Relaxed crystal structures

OsBe3 (I4/mmm), relaxed in r2SCAN:
{"group": "I4/mmm", "cell": {"a": 3.175, "c": 7.505}, "sites": [["Os", "2a", 0, 0, 0], ["Be", "2b", 0, 0, 0.5], ["Be", "4d", 0, 0.5, 0.25]]}

IrBe3 (I4/mmm), relaxed in PBEsol:
{"group": "I4/mmm", "cell": {"a": 3.252, "c": 7.206}, "sites": [["Ir", "2a", 0, 0, 0], ["Be", "2b", 0, 0, 0.5], ["Be", "4d", 0, 0.5, 0.25]]}

PdPtBe2 (I4/mmm), relaxed in r2SCAN:
{"group": "I4/mmm", "cell": {"a": 3.949, "c": 5.761}, "sites": [["Pt", "2a", 0, 0, 0], ["Pd", "2b", 0, 0, 0.5], ["Be", "4d", 0, 0.5, 0.25]]}

PdPtBe2 (I4/mmm), relaxed in PBEsol:
{"group": "I4/mmm", "cell": {"a": 3.936, "c": 5.72}, "sites": [["Pt", "2a", 0, 0, 0], ["Pd", "2b", 0, 0, 0.5], ["Be", "4d", 0, 0.5, 0.25]]}

PtBe2Al (I4/mmm), relaxed in r2SCAN:
{"group": "I4/mmm", "cell": {"a": 3.627, "c": 6.984}, "sites": [["Pt", "2a", 0, 0, 0], ["Al", "2b", 0, 0, 0.5], ["Be", "4d", 0, 0.5, 0.25]]}

PdPtBe2 (P21), relaxed in r2SCAN:
{"group": "P2_1", "cell": {"a": 4.549, "b": 4.522, "c": 4.534, "beta": 91.19}, "sites": [["Pt", "2a", 0.151, 0.15, 0.8935], ["Pd", "2a", 0.3574, 0.8535, 0.4014], ["Be", "2a", 0.8532, 0.8426, 0.5947], ["Be", "2a", 0.6606, 0.1555, 0.0905]]}
